Relaxed surfaces of CdSnAs2 (Pbam)

Miller indices refer to the conventional cell with roughly a = 14.6 Å, b = 7.2 Å, c = 4.3 Å. A slab's termination, or an adsorbate's site, needn't be the most stable one. Unless it was free, the lattice is the bulk crystal's, which may come from another functional.

A (100) slab (8 As, 4 Cd and 4 Sn atoms), relaxed in r2SCAN+rVV10:
16
Lattice="4.2453 0 0 0 7.1732 0 0 0 27.2316" pbc="T T F"
As 0 5.257 7.05
Cd 0 2.944 8.241
Sn 2.123 6.083 8.402
As 2.123 1.545 8.806
As 2.123 5.51 10.981
Sn 2.123 0.927 11.357
Cd 0 4.508 12.121
As 0 1.896 12.597
As 0 5.482 14.634
Cd 0 0.922 15.111
Sn 2.123 4.514 15.875
As 2.123 1.923 16.251
As 2.123 5.132 18.425
Sn 2.123 2.496 18.83
Cd 0 6.531 18.991
As 0 1.671 20.182

A (021) slab (32 As, 16 Cd and 16 Sn atoms), relaxed in r2SCAN+rVV10:
64
Lattice="11.115 0 0 0 14.8771 0 0 0 25.0381" pbc="T T F"
As 0.828 1.297 7.065
As 6.386 6.141 7.065
As 3.859 9.829 7.961
As 9.417 12.487 7.961
Sn 6.034 8.442 8.051
Sn 0.476 13.873 8.051
As 4.752 2.31 8.251
As 10.31 5.128 8.251
Cd 10.034 2.559 8.377
Cd 4.476 4.88 8.377
Sn 2.501 1.483 9.143
Sn 8.058 5.956 9.143
Cd 10.17 10.333 9.223
Cd 4.612 11.983 9.223
As 8.168 8.624 9.479
As 2.611 13.691 9.479
As 8.47 1.323 10.051
As 2.913 6.115 10.051
Sn 3.093 8.719 10.262
Sn 8.65 13.596 10.262
Cd 6.062 2.418 10.497
Cd 0.504 5.02 10.497
As 0.946 10.079 10.981
As 6.504 12.236 10.981
As 1.364 2.57 11.302
As 6.921 4.868 11.302
Cd 7.184 9.69 11.692
Cd 1.627 12.626 11.692
Sn 10.25 1.338 11.988
Sn 4.693 6.101 11.988
As 4.817 8.705 12.259
As 10.374 13.61 12.259
As 5.37 1.267 12.779
As 10.927 6.172 12.779
Sn 11.052 8.777 13.05
Sn 5.494 13.539 13.05
Cd 3.003 2.251 13.346
Cd 8.56 5.187 13.346
As 8.823 10.009 13.736
As 3.266 12.307 13.736
As 9.241 2.641 14.057
As 3.683 4.798 14.057
Cd 4.125 9.857 14.541
Cd 9.682 12.459 14.541
Sn 7.094 1.281 14.777
Sn 1.537 6.158 14.777
As 1.717 8.762 14.988
As 7.274 13.554 14.988
As 2.019 1.186 15.559
As 7.576 6.253 15.559
Cd 0.017 2.894 15.815
Cd 5.575 4.544 15.815
Sn 7.686 8.921 15.895
Sn 2.128 13.395 15.895
Cd 0.153 9.997 16.661
Cd 5.711 12.319 16.661
As 5.435 9.749 16.787
As 10.992 12.567 16.787
Sn 4.153 1.004 16.987
Sn 9.71 6.435 16.987
As 6.328 2.39 17.077
As 0.77 5.048 17.077
As 9.358 8.736 17.973
As 3.801 13.58 17.973

A (110) slab (32 As, 16 Cd and 16 Sn atoms), relaxed in r2SCAN+rVV10:
64
Lattice="8.4905 0 0 0 16.5161 0 0 0 27.4685" pbc="T T F"
As 4.245 14.564 7.184
As 0 14.903 7.24
Cd 4.245 0.37 8.133
Cd 0 5.67 8.265
As 2.505 5.551 8.517
As 5.986 5.551 8.517
Sn 2.025 14.266 8.703
Sn 6.466 14.266 8.703
As 0 1.813 9.358
As 2.123 11.733 9.563
As 6.367 11.733 9.563
Cd 0 10.359 9.791
Cd 4.245 10.365 9.919
Sn 2.018 3.388 10.027
Sn 6.472 3.388 10.027
As 4.245 1.965 10.071
Sn 2.19 6.752 10.853
Sn 6.301 6.752 10.853
As 0 8.198 11.187
As 2.056 15.185 11.217
As 6.435 15.185 11.217
As 4.245 8.282 11.434
Cd 0 0.284 11.566
Cd 4.245 16.41 11.875
Sn 2.087 12.716 12.021
Sn 6.403 12.716 12.021
As 2.061 4.63 12.353
As 6.429 4.63 12.353
As 4.245 12.04 13.394
As 0 11.956 13.472
Cd 4.245 3.99 13.586
Cd 0 9.283 13.604
Cd 0 4.118 13.865
Cd 4.245 9.41 13.883
As 0 1.444 13.996
As 4.245 1.36 14.074
As 2.061 8.771 15.115
As 6.429 8.771 15.115
Sn 2.087 0.685 15.448
Sn 6.403 0.685 15.448
Cd 4.245 13.507 15.594
Cd 0 13.117 15.903
As 4.245 5.118 16.035
As 0 5.203 16.282
As 2.056 14.732 16.251
As 6.435 14.732 16.251
Sn 2.19 6.649 16.615
Sn 6.301 6.649 16.615
Sn 2.018 10.013 17.441
Sn 6.472 10.013 17.441
As 4.245 11.436 17.397
Cd 4.245 3.036 17.55
Cd 0 3.042 17.677
As 2.123 1.667 17.906
As 6.367 1.667 17.906
As 0 11.588 18.111
Sn 2.025 15.651 18.765
Sn 6.466 15.651 18.765
As 2.505 7.85 18.951
As 5.986 7.85 18.951
Cd 0 7.73 19.204
Cd 4.245 13.03 19.335
As 0 15.014 20.229
As 4.245 15.353 20.285

A (110) slab (48 As, 24 Cd and 24 Sn atoms), relaxed in r2SCAN+rVV10:
96
Lattice="8.4905 0 0 0 16.5161 0 0 0 33.9298" pbc="T T F"
As 4.245 14.593 7.178
As 0 14.979 7.262
Cd 4.245 0.409 8.104
Cd 0 5.578 8.237
As 2.5 5.498 8.51
As 5.991 5.498 8.51
Sn 2.028 14.301 8.703
Sn 6.463 14.301 8.703
As 0 1.831 9.419
As 2.114 11.743 9.488
As 6.377 11.743 9.488
Cd 0 10.355 9.771
Cd 4.245 10.382 9.771
As 4.245 1.95 10.081
Sn 2.032 3.389 10.098
Sn 6.458 3.389 10.098
Sn 2.175 6.762 10.805
Sn 6.315 6.762 10.805
As 0 8.215 11.192
As 2.07 15.151 11.24
As 6.421 15.151 11.24
As 4.245 8.304 11.286
Cd 0 0.232 11.575
Cd 4.245 16.408 11.883
Sn 2.11 12.659 11.972
Sn 6.381 12.659 11.972
As 2.104 4.699 12.389
As 6.387 4.699 12.389
As 0 11.885 13.379
As 4.245 11.958 13.386
Cd 0 9.208 13.671
Cd 4.245 4.139 13.765
Cd 0 4.17 13.83
Cd 4.245 9.299 13.753
As 0 1.49 13.938
As 4.245 1.463 14.005
As 2.115 8.631 15.077
As 6.375 8.631 15.077
Sn 2.101 0.81 15.386
Sn 6.39 0.81 15.386
Cd 0 13.341 15.591
Cd 4.245 13.382 15.635
As 2.102 14.801 16.079
As 6.388 14.801 16.079
As 0 4.98 16.335
As 4.245 4.967 16.301
Sn 2.124 6.511 16.62
Sn 6.366 6.511 16.62
Sn 2.124 10.006 17.309
Sn 6.366 10.006 17.309
As 0 11.536 17.595
As 4.245 11.549 17.629
As 2.102 1.715 17.851
As 6.388 1.715 17.851
Cd 4.245 3.134 18.295
Cd 0 3.175 18.339
Sn 2.101 15.706 18.543
Sn 6.39 15.706 18.543
As 2.115 7.885 18.853
As 6.375 7.885 18.853
As 4.245 15.053 19.924
As 0 15.027 19.992
Cd 0 12.346 20.1
Cd 4.245 7.217 20.177
Cd 4.245 12.378 20.165
Cd 0 7.308 20.259
As 4.245 4.558 20.544
As 0 4.632 20.551
As 2.104 11.817 21.541
As 6.387 11.817 21.541
Cd 4.245 0.108 22.047
Sn 2.11 3.858 21.958
Sn 6.381 3.858 21.958
Cd 0 16.285 22.355
As 4.245 8.213 22.644
As 2.07 1.365 22.69
As 6.421 1.365 22.69
As 0 8.301 22.738
Sn 2.175 9.755 23.124
Sn 6.315 9.755 23.124
Sn 2.032 13.127 23.832
Sn 6.458 13.127 23.832
As 4.245 14.566 23.849
Cd 4.245 6.134 24.159
Cd 0 6.162 24.159
As 2.114 4.773 24.442
As 6.377 4.773 24.442
As 0 14.685 24.511
Sn 2.028 2.215 25.227
Sn 6.463 2.215 25.227
As 2.5 11.019 25.42
As 5.991 11.019 25.42
Cd 0 10.938 25.693
Cd 4.245 16.108 25.826
As 0 1.537 26.668
As 4.245 1.923 26.752

A (401) slab (32 As, 16 Cd and 16 Sn atoms), relaxed in r2SCAN+rVV10:
64
Lattice="7.1732 0 0 0 22.5762 0 0 0 24.9723" pbc="T T F"
As 1.464 0.968 7.188
As 2.123 12.256 7.188
As 5.713 9.389 7.752
As 5.047 20.677 7.752
Sn 6.263 0.354 7.886
Sn 4.497 11.642 7.886
As 1.777 4.995 8.34
As 1.81 16.283 8.34
Cd 0.939 10.278 8.41
Cd 2.648 21.566 8.41
As 5.634 2.525 9.104
Cd 4.189 4.803 9.096
As 5.126 13.813 9.104
Cd 6.571 16.091 9.096
Sn 1.116 2.669 9.219
Sn 2.471 13.957 9.219
Sn 4.755 8.726 10.141
Sn 6.005 20.014 10.141
As 2.121 8.82 10.214
As 1.466 20.108 10.214
Cd 1.26 6.321 10.536
Cd 2.327 17.609 10.536
As 5.726 6.31 10.593
As 5.034 17.598 10.593
Cd 4.693 1.62 11.41
Cd 6.067 12.908 11.41
As 2.037 1.752 11.55
As 1.55 13.04 11.55
As 5.124 10.526 12.022
As 5.636 21.814 12.022
Sn 2.498 10.63 12.075
Sn 1.089 21.918 12.075
Sn 4.675 5.56 12.898
Sn 6.084 16.848 12.898
As 2.049 5.664 12.951
As 1.538 16.952 12.951
As 5.623 3.15 13.422
As 5.136 14.438 13.422
Cd 1.106 3.282 13.562
Cd 2.48 14.57 13.562
As 1.448 9.88 14.38
Cd 5.913 9.869 14.437
As 2.139 21.168 14.38
Cd 4.846 21.157 14.437
As 5.052 7.37 14.758
Sn 2.418 7.464 14.832
As 5.708 18.658 14.758
Sn 1.168 18.752 14.832
Sn 4.703 2.233 15.753
Sn 6.057 13.521 15.753
Cd 0.603 0.099 15.877
As 2.047 2.377 15.869
Cd 2.984 11.387 15.877
As 1.539 13.665 15.869
Cd 6.234 5.912 16.563
As 5.396 11.195 16.632
Cd 4.525 17.2 16.563
As 5.363 22.483 16.632
Sn 2.676 4.548 17.087
Sn 0.91 15.836 17.087
As 1.46 6.801 17.22
As 2.127 18.089 17.22
As 5.05 3.934 17.784
As 5.709 15.222 17.784

A (031) slab (40 As, 20 Cd and 20 Sn atoms), relaxed in r2SCAN+rVV10:
80
Lattice="14.6169 0 0 0 14.8771 0 0 0 25.4953" pbc="T T F"
As 14.138 6.165 7.195
As 11.585 9.945 7.575
As 12.313 2.165 8.026
Cd 12.107 4.741 8.091
Sn 13.616 8.481 8.105
As 5.113 1.273 8.211
As 9.723 13.593 8.326
As 2.371 12.475 8.58
Cd 11.889 12.283 8.842
Sn 10.241 1.08 8.993
Cd 2.972 2.57 9.045
As 3.198 5.136 9.023
Sn 4.504 13.833 9.067
As 10.343 6.247 9.313
Sn 0.819 5.966 9.51
As 7.906 9.934 9.54
Sn 10.303 8.884 9.645
As 0.917 8.628 9.818
Cd 2.924 10.345 9.981
Cd 8.261 5.084 10.215
As 8.493 2.477 10.337
As 1.143 1.346 10.434
Cd 8.667 12.377 10.422
Cd 13.328 2.423 10.468
Sn 6.171 1.298 10.651
Sn 1.179 13.614 10.687
As 13.535 12.28 10.889
As 6.27 13.546 10.916
As 13.895 4.894 11.417
Cd 4.038 4.92 11.473
As 6.422 6.171 11.603
Sn 11.603 6.195 11.646
Sn 6.849 8.776 11.624
Cd 14.111 9.763 11.742
As 11.678 8.795 11.914
As 4.472 9.951 12.025
As 12.138 1.256 12.521
As 4.827 2.558 12.578
Sn 2.46 1.358 12.721
Cd 9.776 2.391 12.655
Cd 4.841 12.486 12.84
Sn 12.156 13.519 12.775
As 9.79 12.319 12.918
As 2.479 13.621 12.974
As 10.145 4.926 13.47
As 2.939 6.082 13.582
Cd 0.506 5.114 13.753
Sn 3.014 8.682 13.85
Sn 7.768 6.101 13.871
As 8.195 8.706 13.893
Cd 10.579 9.957 14.022
As 0.722 9.983 14.078
As 8.347 1.331 14.579
As 1.082 2.597 14.606
Sn 13.438 1.264 14.809
Sn 8.446 13.579 14.844
Cd 1.289 12.454 15.027
Cd 5.95 2.5 15.073
As 13.474 13.531 15.061
As 6.124 12.401 15.158
Cd 6.356 9.793 15.28
Cd 11.693 4.532 15.515
As 13.7 6.249 15.677
Sn 4.314 5.993 15.85
As 6.711 4.943 15.956
Sn 13.798 8.911 15.986
As 4.274 8.63 16.182
Sn 10.112 1.045 16.428
As 11.419 9.741 16.472
Cd 11.645 12.307 16.45
Sn 4.376 13.797 16.502
Cd 2.728 2.594 16.654
As 12.246 2.402 16.915
As 4.894 1.284 17.169
As 9.504 13.604 17.284
Sn 1.001 6.396 17.391
Cd 2.51 10.136 17.404
As 2.304 12.713 17.469
As 3.032 4.932 17.92
As 0.479 8.713 18.301

A (201) slab (24 As, 12 Cd and 12 Sn atoms), relaxed in r2SCAN+rVV10:
48
Lattice="7.1732 0 0 0 17.1295 0 0 0 23.2437" pbc="T T F"
As 1.819 4.308 6.886
As 1.767 12.873 6.886
As 1.474 0.058 7.089
As 2.113 8.623 7.089
Cd 4.218 4.346 7.714
Cd 6.542 12.911 7.714
Sn 4.488 8.344 7.894
Sn 6.272 16.909 7.894
As 5.677 2.216 8.445
Sn 1.161 2.355 8.436
Cd 1.378 6.405 8.416
As 5.083 10.78 8.445
Sn 2.425 10.92 8.436
Cd 2.209 14.97 8.416
As 5.802 6.246 8.668
As 4.958 14.811 8.668
Cd 4.717 2.049 10.899
As 2.076 2.32 10.927
Cd 6.042 10.614 10.899
As 1.511 10.885 10.927
As 2.092 6.436 10.968
As 1.494 15.001 10.968
Sn 4.718 6.266 11.116
Sn 6.041 14.831 11.116
Sn 1.132 0.194 12.127
Sn 2.455 8.759 12.127
As 5.679 0.025 12.276
As 5.663 4.14 12.317
Cd 1.131 4.412 12.345
As 5.081 8.589 12.276
As 5.097 12.705 12.317
Cd 2.456 12.976 12.345
As 2.215 0.214 14.575
As 1.372 8.779 14.575
Cd 4.964 0.055 14.827
Sn 4.748 4.105 14.808
As 2.09 4.245 14.799
Cd 5.795 8.62 14.827
Sn 6.012 12.67 14.808
As 1.496 12.81 14.799
Sn 2.685 6.681 15.35
Sn 0.902 15.246 15.35
Cd 0.631 2.114 15.53
Cd 2.956 10.679 15.53
As 5.06 6.402 16.155
As 5.7 14.967 16.155
As 5.406 2.152 16.358
As 5.354 10.717 16.358

A (121) slab (48 As, 24 Cd and 24 Sn atoms), relaxed in r2SCAN+rVV10:
96
Lattice="11.115 0 0 3.2429 15.1273 0 0 0 29.8852" pbc="T T F"
As 4.068 2.101 7.056
As 11.379 10.663 7.053
As 4.705 13.537 7.417
As 2.558 9.882 7.632
Sn 6.943 14.787 7.7
As 9.745 6.961 7.904
Sn 3.654 7.614 8.332
Cd 5.055 11.071 8.333
As 7.947 3.031 8.374
Cd 11.175 12.835 8.441
Cd 2.196 3.059 8.562
Sn 9.765 9.409 8.834
Cd 7.78 5.57 8.908
As 9.144 14.415 8.988
Sn 5.751 1.987 9.139
As 2.229 5.613 9.295
As 7.401 10.612 9.619
Sn 4 14.299 9.859
As 0.571 1.781 10.116
Sn 11.032 6.523 10.148
Cd 2.525 10.158 10.364
As 12.981 12.831 10.35
Cd 9.229 2.755 10.615
As 6.244 6.551 10.79
As 11.329 9.007 10.927
Cd 8.102 12.895 10.909
Cd 3.97 5.302 11.273
As 4.637 2.712 11.462
Sn 6.506 9.053 11.562
As 5.842 13.991 11.715
Sn 2.375 1.462 12.016
As 10.053 4.916 12.017
As 4.236 10.133 12.387
Sn 11.944 13.686 12.608
As 8.601 1.172 12.651
Sn 7.823 6.045 12.846
As 9.717 12.311 12.936
Cd 10.403 9.72 13.243
Cd 6.297 2.107 13.436
As 3.005 6.067 13.583
As 8.098 8.543 13.581
Cd 4.8 12.493 13.579
Cd 11.832 4.875 13.974
As 1.426 2.301 14.325
Sn 3.251 8.574 14.298
As 13.705 13.498 14.542
Sn 10.284 0.984 14.66
As 6.83 4.437 14.684
As 12.158 9.697 15.201
Sn 8.703 13.15 15.225
As 5.282 0.637 15.343
Sn 4.622 5.561 15.588
As 6.446 11.834 15.56
Cd 7.155 9.26 15.911
Cd 3.072 1.642 16.306
As 10.889 5.592 16.304
As 4.867 8.068 16.302
Cd 12.69 12.028 16.45
Cd 8.585 4.415 16.642
As 9.27 1.824 16.949
Sn 11.164 8.09 17.039
As 10.386 12.963 17.234
Sn 7.043 0.449 17.277
As 3.637 4.002 17.499
As 8.934 9.219 17.868
Sn 5.497 12.673 17.869
As 2.03 0.144 18.17
Sn 1.366 5.082 18.323
As 3.235 11.423 18.423
Cd 3.902 8.833 18.612
Cd 10.885 1.24 18.976
As 7.658 5.128 18.958
As 1.628 7.584 19.095
Cd 9.758 11.38 19.27
As 6.006 1.304 19.535
Cd 5.347 3.977 19.521
Sn 7.955 7.612 19.737
As 7.301 12.354 19.769
Sn 7.115 14.963 20.026
As 11.586 3.523 20.267
As 5.644 8.522 20.591
Sn 13.237 12.148 20.746
As 13.086 14.847 20.897
Cd 11.207 8.565 20.977
Sn 9.222 4.725 21.051
Cd 5.676 11.076 21.323
Cd 7.812 1.3 21.444
As 11.04 11.104 21.511
Cd 2.817 3.064 21.553
Sn 4.219 6.52 21.554
As 9.242 7.174 21.981
Sn 4.172 14.475 22.185
As 5.314 4.253 22.253
As 3.167 0.598 22.468
As 7.608 3.472 22.832
As 3.804 12.034 22.829

A (112) slab (48 As, 24 Cd and 24 Sn atoms), relaxed in r2SCAN+rVV10 with the first 36 atoms held:
96
Lattice="14.9612 0 0 -6.8783 15.0157 0 0 0 26.5314" pbc="T T F"
Cd 7.146 9.88 11.223
As 6.202 12.41 11.159
As 9.964 2.882 11.339
Cd 9.02 5.412 11.275
As -1.306 8.803 11.661
Sn 1.562 1.686 11.778
Cd 3.707 12.995 11.824
As -4.745 14.15 11.956
As 6.525 5.027 12.073
Sn -1.877 6.296 12.174
Sn -3.796 9.271 12.34
As 2.763 10.541 12.442
As 14.033 1.418 12.558
Cd 5.58 2.572 12.691
Sn 7.726 13.881 12.737
As 10.594 6.765 12.854
Cd 0.268 10.155 13.24
As -0.676 12.686 13.176
Cd 2.141 5.688 13.292
As 3.086 3.158 13.356
As 6.777 9.079 13.677
Sn 9.645 1.962 13.794
Cd -3.171 13.271 13.841
As 3.338 14.426 13.973
As -0.354 5.303 14.089
Sn 6.206 6.572 14.191
Sn 4.287 9.547 14.357
As -4.116 10.817 14.459
As 7.154 1.694 14.575
Cd -1.298 2.848 14.707
Sn 0.847 14.157 14.754
As 3.715 7.04 14.871
As 7.406 12.961 15.192
Cd 10.224 5.964 15.308
Cd 8.351 10.431 15.256
As 11.169 3.434 15.372
As -3.018 8.23 7.568
As -6.065 13.298 7.689
As 7.972 3.687 7.828
As 5.696 4.56 7.898
As 2.227 9.835 7.989
Cd 4.485 11.114 8.02
Sn 9.305 8.734 8.096
As 12.64 0.699 8.243
Sn 0.22 0.66 8.328
Cd 0.857 11.95 8.455
As 9.038 5.777 8.631
Sn 6.371 13.101 8.624
Sn 11.606 6.029 8.703
Cd 4.371 2.557 8.9
As -1.771 12.43 8.934
As 1.766 2.561 9.264
Cd -1.854 9.837 9.304
As 5.634 8.632 9.432
Cd 0.816 5.055 9.657
Cd -4.462 12.64 9.75
Sn 8.233 1.664 9.805
As 2.08 14.028 9.788
As -1.706 4.607 10.118
Sn 5.246 6.095 10.055
Sn 3.174 9.029 10.301
As 9.659 10.142 10.4
As 5.768 1.131 10.536
Cd 12.343 1.929 10.577
As 2.675 6.449 10.749
Sn -0.37 13.654 10.786
Sn 2.779 2.19 15.745
As -0.266 9.395 15.782
Cd 5.028 13.914 15.954
As -3.359 14.713 15.996
As 7.711 5.701 16.131
Sn -0.765 6.815 16.23
As 4.115 11.236 16.414
Sn -2.837 9.749 16.476
As 0.33 1.816 16.744
Sn -5.824 14.179 16.727
Cd 6.871 3.204 16.782
Cd 1.593 10.788 16.875
As -3.225 7.212 17.099
Cd 4.263 6.006 17.227
As 0.644 13.282 17.268
As 4.18 3.414 17.598
Cd -1.962 13.286 17.631
Sn 5.764 9.815 17.828
Sn 11 2.742 17.907
As 8.332 10.066 17.9
Cd 1.553 3.893 18.076
Sn 9.067 0.167 18.203
As 11.609 0.129 18.288
Sn 8.066 7.109 18.436
Cd -2.076 4.73 18.511
As 0.183 6.008 18.542
As -3.287 11.283 18.634
As -5.562 12.156 18.704
As 8.474 2.546 18.843
As 5.427 7.614 18.964

A (231) slab (48 As, 24 Cd and 24 Sn atoms), relaxed in r2SCAN+rVV10:
96
Lattice="14.6169 0 0 -7.2191 15.4496 0 0 0 26.5911" pbc="T T F"
As 5.409 3.217 7.22
As 6.215 5.535 7.232
As 11.98 3.256 7.434
As -0.635 7.366 7.613
Cd 11.879 5.757 8.143
As 4.491 9.601 8.254
Cd 3.115 3.28 8.356
Sn 4.615 7.07 8.53
Sn 10.178 1.862 8.641
As -0.939 14.897 8.575
As 6.127 13.553 8.675
Sn -1.089 9.499 8.942
As -3.075 11.102 8.963
Cd 6.46 10.938 9.307
Cd 1.541 14.809 9.251
As 1.147 1.837 9.376
Sn 6.161 1.903 9.427
Cd 7.794 5.723 9.353
Sn -6.317 14.697 9.426
As 2.795 5.591 9.621
Cd -1.283 2.937 9.674
As 10.129 6.893 9.726
Sn 0.522 6.797 9.908
As 8.377 3.22 9.962
Cd -2.017 13.271 10.327
Cd 3.247 10.181 10.475
Sn -4.209 9.367 10.627
As 2.668 12.913 10.724
As 0.748 9.275 10.771
Sn 4.985 14.144 11.014
As -4.505 14.167 11.168
As -0.855 5.043 11.321
As 8.105 10.472 11.295
As 12.071 1.299 11.376
As 4.754 2.522 11.635
Sn 2.44 1.316 11.653
As 6.641 6.332 11.686
Cd 4.31 5.157 11.803
Sn 11.432 6.164 11.916
Cd 9.742 2.388 12.075
As -2.826 8.62 12.736
Sn 6.718 8.731 12.721
As -1.087 12.388 12.738
Cd 8.67 12.649 12.786
Sn 1.303 13.499 12.937
Cd -0.478 9.79 13.047
As 4.33 9.83 12.975
As 6.307 13.699 13.221
As 8.31 0.627 13.37
Cd 0.478 4.536 13.544
As 10.286 4.496 13.616
Sn 13.314 0.827 13.654
Cd 5.947 1.677 13.805
As 1.087 1.937 13.853
Sn 7.899 5.594 13.87
As 2.826 5.706 13.855
Cd 4.875 11.938 14.516
Sn 3.185 8.162 14.675
Cd 10.307 9.169 14.788
As 7.976 7.994 14.905
Sn -2.44 13.01 14.938
As -4.754 11.803 14.957
As 2.546 13.027 15.216
As 6.512 3.854 15.296
As 0.855 9.283 15.27
As 4.505 0.158 15.423
Sn 9.631 0.182 15.577
As -0.748 5.051 15.82
As 11.949 1.412 15.868
Sn 4.209 4.959 15.964
Cd 11.37 4.145 16.116
Cd 2.017 1.055 16.264
As 6.24 11.106 16.63
Sn -0.522 7.529 16.683
As 4.488 7.432 16.865
Cd 1.283 11.389 16.917
As -2.795 8.735 16.97
Cd 6.823 8.603 17.238
Sn 8.456 12.423 17.164
As -1.147 12.489 17.215
Sn -0.903 15.078 17.166
Cd 8.157 3.388 17.284
Cd 5.857 14.966 17.34
As 3.075 3.224 17.628
Sn 1.089 4.827 17.649
As 8.49 0.773 17.916
Sn 4.439 12.464 17.95
As -6.28 14.879 18.017
Sn 10.002 7.255 18.061
Cd -3.115 11.046 18.235
As 10.126 4.725 18.337
Cd 2.738 8.569 18.448
As 0.635 6.96 18.978
As 2.637 11.07 19.157
As 8.402 8.791 19.359
As 9.208 11.109 19.371

A (301) slab (32 As, 16 Cd and 16 Sn atoms), relaxed in r2SCAN+rVV10:
64
Lattice="7.1732 0 0 0 19.5839 0 0 0 27.5693" pbc="T T F"
As 2.103 14.537 7.154
As 1.807 18.706 7.755
Sn 4.484 14.011 7.895
As 5.705 11.767 8.106
Cd 6.579 18.609 8.557
As 1.465 3.328 8.719
Cd 0.925 12.756 8.665
As 5.137 16.338 8.763
Sn 2.484 16.511 8.919
As 1.793 7.491 9.313
Sn 6.261 2.903 9.461
Cd 2.221 0.928 9.623
As 4.964 0.687 9.824
Cd 4.204 7.426 10.1
As 5.656 5.189 10.453
Sn 1.145 5.298 10.508
Sn 4.728 11.444 10.555
As 2.096 11.579 10.676
Cd 6.113 15.733 11.144
Cd 1.259 9.116 11.293
As 5.724 9.14 11.387
As 1.577 15.936 11.352
As 1.503 0.481 12.132
As 5.148 13.497 12.138
Sn 6.058 0.258 12.229
Sn 2.526 13.643 12.247
Cd 4.691 4.575 12.831
As 5.111 17.497 12.916
As 2.05 4.8 12.959
Cd 2.479 17.818 13.05
As 5.663 2.326 13.787
Sn 1.118 2.484 13.782
Sn 4.704 8.689 13.788
As 2.076 8.847 13.782
Cd 6.065 12.938 14.519
As 5.637 6.372 14.61
Cd 1.104 6.597 14.738
As 1.525 13.259 14.653
Sn 2.471 10.915 15.34
Sn 6.113 17.113 15.322
As 5.089 10.692 15.438
As 1.561 17.259 15.431
As 2.138 2.033 16.182
As 5.163 14.82 16.218
Cd 4.845 2.057 16.276
Cd 2.527 15.023 16.425
As 5.682 19.178 16.894
Sn 1.141 19.313 17.014
Sn 4.732 5.875 17.061
As 2.069 5.983 17.117
Cd 0.617 3.747 17.469
As 1.377 10.486 17.745
Cd 5.808 10.244 17.946
Sn 2.674 8.269 18.109
As 5.379 3.682 18.256
Sn 6.071 14.246 18.651
As 5.052 7.844 18.85
As 1.551 14.418 18.806
Cd 4.512 18 18.904
Cd 2.993 12.148 19.012
As 2.119 18.99 19.463
Sn 0.898 16.745 19.675
As 5.394 12.051 19.814
As 5.69 16.219 20.415

A (301) slab (48 As, 24 Cd and 24 Sn atoms), relaxed in r2SCAN+rVV10:
96
Lattice="7.1732 0 0 0 19.5839 0 0 0 34.0192" pbc="T T F"
As 2.075 14.581 7.178
As 1.835 18.722 7.799
Sn 4.457 14.013 7.884
As 5.684 11.769 8.061
Cd 6.591 18.58 8.537
As 1.497 3.353 8.726
Cd 0.886 12.78 8.656
As 5.148 16.324 8.771
Sn 2.501 16.525 8.966
As 1.747 7.491 9.34
Sn 6.285 2.88 9.415
Cd 2.236 0.962 9.654
As 4.982 0.672 9.792
Cd 4.176 7.402 10.058
As 5.618 5.157 10.391
Sn 1.104 5.294 10.529
Sn 4.711 11.436 10.512
As 2.082 11.607 10.654
Cd 6.141 15.733 11.151
As 5.7 9.124 11.327
Cd 1.239 9.159 11.291
As 1.603 15.931 11.402
As 5.173 13.478 12.096
Sn 6.087 0.243 12.191
As 1.526 0.524 12.161
Sn 2.555 13.622 12.279
Cd 4.621 4.546 12.751
As 5.132 17.499 12.926
As 1.993 4.797 12.988
Cd 2.502 17.856 13.057
As 5.613 2.312 13.717
Sn 4.662 8.675 13.72
Sn 1.062 2.487 13.847
As 2.051 8.931 13.786
Cd 6.164 12.911 14.438
As 5.618 6.347 14.504
Cd 1.071 6.683 14.683
As 1.601 13.227 14.7
As 5.154 10.673 15.33
Sn 6.129 17.083 15.334
As 1.561 17.354 15.446
Sn 2.544 10.889 15.466
Cd 4.625 1.735 16.061
As 5.175 14.767 16.132
As 2.008 2.053 16.274
Cd 2.566 15.126 16.352
Sn 4.638 5.912 16.916
As 5.616 19.077 16.958
As 2.03 6.158 17.061
Sn 1.052 19.323 17.103
As 5.595 3.598 17.746
Cd 6.153 10.109 17.667
As 1.588 10.468 17.887
Cd 1.038 3.916 17.959
As 5.148 7.88 18.573
Sn 6.13 14.346 18.553
Sn 2.543 8.152 18.685
As 1.568 14.561 18.69
As 5.187 12.007 19.319
Cd 4.657 18.552 19.336
As 2.032 18.888 19.516
Cd 2.577 12.324 19.581
Sn 4.649 3.163 20.172
As 5.638 16.304 20.233
As 2.026 3.339 20.302
Sn 1.076 16.56 20.3
As 5.579 0.854 21.031
Cd 6.088 7.378 20.962
As 1.545 7.736 21.093
Cd 1.034 1.104 21.269
Sn 6.141 11.612 21.74
Sn 2.5 5.408 21.828
As 5.112 5.126 21.859
As 1.586 11.757 21.923
As 5.19 9.303 22.618
As 2.113 16.111 22.692
Cd 4.826 16.076 22.729
Cd 2.554 9.502 22.868
As 5.669 13.627 23.365
Sn 4.69 0.356 23.49
Sn 1.125 13.799 23.507
As 2.031 0.494 23.628
Cd 0.59 17.832 23.961
As 1.395 4.979 24.227
Cd 5.823 4.688 24.366
Sn 2.699 2.77 24.604
As 5.333 17.744 24.679
Sn 6.087 8.71 25.053
As 1.561 8.911 25.248
As 5.083 2.297 25.293
Cd 4.473 12.455 25.363
Cd 3.004 6.655 25.482
As 2.097 13.466 25.958
Sn 0.87 11.222 26.135
As 5.422 6.513 26.22
As 5.661 10.654 26.841
